Relaxed surfaces of Cs15Au16 (Pmm2)

Miller indices refer to the conventional cell with roughly a = 9.9 Å, b = 10.0 Å, c = 12.6 Å. A slab's termination, or an adsorbate's site, needn't be the most stable one. Unless it was free, the lattice is the bulk crystal's, which may come from another functional.

A (001) slab (16 Au and 15 Cs atoms), relaxed in r2SCAN with the first 15 atoms held:
31
Lattice="10.0407 0 0 0 10.1605 0 0 0 26.3262" pbc="T T F"
Au 2.539 2.643 10.666
Au 7.502 2.643 10.666
Au 2.539 7.517 10.666
Au 7.502 7.517 10.666
Cs 5.02 0 11.785
Cs 0 5.08 11.888
Cs 5.02 5.08 11.868
Cs 2.407 2.435 14.415
Cs 7.633 2.435 14.415
Cs 2.407 7.726 14.415
Cs 7.633 7.726 14.415
Au 5.02 5.08 15.545
Au 5.02 0 15.566
Au 0 5.08 15.578
Au 0 0 15.803
Cs 2.492 5.08 8.164
Cs 7.549 5.08 8.164
Cs 2.372 0 8.386
Cs 7.669 0 8.386
Au 5.02 2.556 9.349
Au 5.02 7.604 9.349
Au 0 2.586 9.51
Au 0 7.575 9.51
Au 2.515 5.08 16.908
Au 7.526 5.08 16.908
Au 2.554 0 17.078
Au 7.487 0 17.078
Cs 0 2.584 18.143
Cs 5.02 2.562 18.059
Cs 0 7.576 18.143
Cs 5.02 7.598 18.059

A (001) slab (16 Au and 15 Cs atoms), relaxed in r2SCAN with the first 16 atoms held:
31
Lattice="10.0407 0 0 0 10.1605 0 0 0 26.3586" pbc="T T F"
Au 2.518 5.08 10.68
Au 7.523 5.08 10.68
Au 2.547 0 10.854
Au 7.493 0 10.854
Cs 5.02 2.54 11.838
Cs 5.02 7.621 11.838
Cs 0 2.586 11.911
Cs 0 7.575 11.911
Cs 2.511 5.08 14.471
Cs 7.53 5.08 14.471
Cs 2.387 0 14.66
Cs 7.654 0 14.66
Au 5.02 2.556 15.623
Au 5.02 7.605 15.623
Au 0 2.592 15.756
Au 0 7.569 15.756
Cs 2.499 2.505 8.246
Cs 7.541 2.505 8.246
Cs 2.499 7.656 8.246
Cs 7.541 7.656 8.246
Au 5.02 5.08 9.243
Au 5.02 0 9.303
Au 0 5.08 9.264
Au 0 0 9.398
Au 2.542 2.68 16.885
Au 7.499 2.68 16.885
Au 2.542 7.48 16.885
Au 7.499 7.48 16.885
Cs 5.02 0 18.108
Cs 5.02 5.08 18.183
Cs 0 5.08 18.268

A (010) slab (32 Au and 30 Cs atoms), relaxed in r2SCAN with the first 31 atoms held:
62
Lattice="10.1605 0 0 0 12.5054 0 0 0 34.0744" pbc="T T F"
Au 2.556 0.701 13.21
Au 7.605 0.701 13.21
Cs 2.54 4.487 13.21
Cs 7.621 4.487 13.21
Au 0 6.983 13.21
Au 5.08 7.004 13.21
Cs 5.08 10.681 13.21
Cs 0 10.764 13.21
Cs 5.08 1.854 15.72
Au 0 5.47 15.683
Au 5.08 5.645 15.713
Au 2.643 11.883 15.692
Au 7.517 11.883 15.692
Cs 0 1.664 15.844
Cs 2.435 8.134 15.823
Cs 7.726 8.134 15.823
Au 2.592 0.568 18.231
Au 7.569 0.568 18.231
Cs 2.586 4.413 18.231
Cs 7.575 4.413 18.231
Au 0 6.746 18.231
Au 5.08 6.971 18.231
Cs 5.08 10.661 18.231
Cs 0 1.664 20.618
Cs 2.435 8.134 20.638
Cs 7.726 8.134 20.638
Cs 5.08 1.854 20.741
Au 5.08 5.645 20.748
Au 0 5.47 20.778
Au 2.643 11.883 20.769
Au 7.517 11.883 20.769
Cs 5.08 11.029 7.78
Cs 2.689 4.664 7.882
Cs 7.471 4.664 7.882
Au 0 6.771 8.306
Au 5.08 7.307 8.359
Au 2.801 1.095 8.477
Au 7.359 1.095 8.477
Cs 0 1.723 10.454
Cs 2.413 8.21 10.504
Cs 7.748 8.21 10.504
Au 5.08 5.712 10.716
Au 2.693 11.918 10.747
Au 7.467 11.918 10.747
Au 0 5.468 10.801
Cs 5.08 2.03 10.877
Cs 0 10.735 23.128
Cs 2.544 4.456 23.194
Cs 7.617 4.456 23.194
Au 0 7.036 23.209
Au 5.08 7.054 23.224
Cs 5.08 10.692 23.227
Au 2.547 0.792 23.256
Au 7.613 0.792 23.256
Au 0 5.288 25.527
Au 5.08 5.284 25.526
Au 2.515 11.519 25.534
Au 7.646 11.519 25.534
Cs 5.08 1.537 25.932
Cs 0 1.561 25.92
Cs 2.534 7.807 25.905
Cs 7.626 7.807 25.905

A (110) slab (32 Au and 30 Cs atoms), relaxed in r2SCAN with the first 31 atoms held:
62
Lattice="12.5054 0 0 0 14.2846 0 0 0 29.018" pbc="T T F"
Cs 10.652 1.849 11.849
Cs 8.093 5.388 11.816
Au 11.937 5.383 11.812
Au 7.035 9.018 11.822
Cs 8.019 12.562 11.848
Au 6.861 1.844 11.854
Cs 10.841 8.905 11.936
Au 11.804 12.574 11.859
Cs 1.824 0.085 13.634
Au 5.502 0.085 13.634
Au 0.622 3.563 13.582
Cs 4.371 3.803 13.635
Au 5.759 7.227 13.634
Cs 4.371 10.651 13.633
Au 0.622 10.891 13.686
Cs 10.841 5.549 15.332
Cs 8.019 1.892 15.42
Au 11.804 1.88 15.409
Au 7.035 5.436 15.446
Au 6.861 12.61 15.414
Cs 10.652 12.605 15.419
Cs 8.093 9.066 15.452
Au 11.937 9.071 15.456
Au 0.622 0.074 17.112
Cs 4.371 7.266 17.058
Cs 1.741 3.698 17.205
Au 5.523 3.698 17.205
Cs 1.844 10.841 17.205
Au 5.535 10.841 17.205
Au 0.622 7.323 17.297
Cs 4.371 0.13 17.352
Cs 10.742 5.46 8.103
Cs 7.819 1.907 8.174
Cs 7.81 9.03 8.179
Cs 10.747 12.593 8.162
Au 11.482 1.809 8.48
Au 7.07 5.415 8.517
Au 11.462 8.985 8.487
Au 7.09 12.553 8.501
Cs 1.754 3.583 9.891
Au 0.645 7.127 9.928
Cs 4.385 0.019 10.027
Cs 1.714 10.684 10.013
Au 0.674 0.042 10.068
Au 5.427 3.633 10.117
Au 5.437 10.759 10.141
Cs 4.309 7.157 10.264
Au 7.114 1.949 18.879
Au 11.758 5.514 18.94
Au 6.917 9.061 18.929
Au 11.921 12.578 18.894
Cs 8.179 12.589 18.97
Cs 8.038 5.473 19.07
Cs 10.658 9.044 19.132
Cs 10.937 1.78 19.437
Au 5.271 7.275 20.454
Au 0.837 10.768 20.522
Au 5.739 0.066 20.554
Au 0.955 3.929 20.57
Cs 4.5 3.403 20.923
Cs 4.464 10.94 20.905
Cs 1.697 7.27 20.986

A (221) slab (48 Au and 45 Cs atoms), relaxed in r2SCAN with the first 31 atoms held:
93
Lattice="14.2846 0 0 -7.0576 26.0105 0 0 0 24.7612" pbc="T T F"
Au 7.301 16.303 11.624
Au 10.79 3.309 11.663
Au 5.553 9.838 11.704
Au -5.098 22.67 11.731
Au 2.013 22.847 11.714
Au 3.834 3.338 11.763
Au -1.621 9.679 11.782
Au 0.265 16.354 11.802
Cs 7.312 2.168 12.043
Cs 9.119 8.726 12.027
Cs 3.783 15.154 12.048
Cs -3.359 15.253 12.02
Cs -1.553 21.731 12.026
Cs 5.557 21.652 12.016
Cs 2.009 8.664 12.078
Cs 0.209 12.684 12.6
Cs -1.508 5.988 12.717
Cs 5.548 6.194 12.749
Cs -3.464 25.729 12.741
Cs 3.973 25.73 12.743
Cs 2.018 19.2 12.75
Cs 7.357 12.764 12.883
Cs 9.074 19.042 12.886
Au 2.013 4.968 13.138
Au 9.108 5.083 13.056
Au 3.783 11.605 13.061
Au 10.925 11.617 13.058
Au 5.553 17.954 13.068
Au -1.542 18.094 13.076
Au 7.396 24.395 13.123
Au 0.254 24.642 13.052
Cs 10.869 1.245 8.347
Cs 3.685 1.31 8.446
Au 0.048 2.199 8.449
Cs -1.615 7.629 8.356
Cs 5.576 7.805 8.43
Cs 7.292 14.215 8.399
Au 7.221 2.182 8.52
Au 9.086 8.749 8.544
Au -3.664 15.154 8.53
Cs -5.076 20.792 8.49
Cs 2.058 20.768 8.529
Au 5.553 21.782 8.548
Au 1.988 8.514 8.561
Au 3.827 15.278 8.566
Au -1.571 21.611 8.566
Cs -1.442 17.82 9.02
Cs 9.035 5.157 9.241
Cs 3.515 11.735 9.226
Cs 11.065 11.681 9.2
Cs 5.574 18.191 9.225
Cs 0.178 24.645 9.271
Cs 1.818 5.007 9.453
Cs 7.342 24.797 9.493
Au 12.537 4.076 9.607
Au 5.495 4.19 9.643
Au 7.291 10.724 9.649
Au 3.757 23.766 9.632
Au 0.14 10.318 9.712
Au 9.076 17.22 9.667
Au -3.368 23.72 9.651
Au 2.035 17.111 9.756
Au 3.712 17.229 15.038
Au 9.19 10.64 15.131
Au 2.031 10.721 15.128
Au -1.478 23.684 15.128
Au 7.401 4.168 15.156
Au -3.169 17.36 15.199
Au 5.644 23.547 15.202
Au 0.316 4.331 15.267
Cs 10.986 3.243 15.454
Cs 5.551 9.68 15.467
Cs -1.569 9.794 15.524
Cs 2.116 22.726 15.471
Cs 3.825 3.226 15.578
Cs 0.236 16.25 15.579
Cs -5.055 22.704 15.605
Cs 0.197 0.674 15.971
Au 0.254 12.741 16.129
Au -3.236 25.696 16.227
Au 3.949 25.681 16.213
Cs 7.344 0.559 16.316
Au -1.568 6.228 16.255
Au 5.609 6.167 16.258
Cs 3.902 13.718 16.276
Cs -3.675 13.821 16.28
Au 2.078 19.212 16.273
Cs 9.105 7.118 16.355
Cs 1.971 7.168 16.435
Au 7.333 12.455 16.373
Au -4.906 19.22 16.392
Cs 5.767 19.704 16.428
Cs -1.49 20.199 16.471
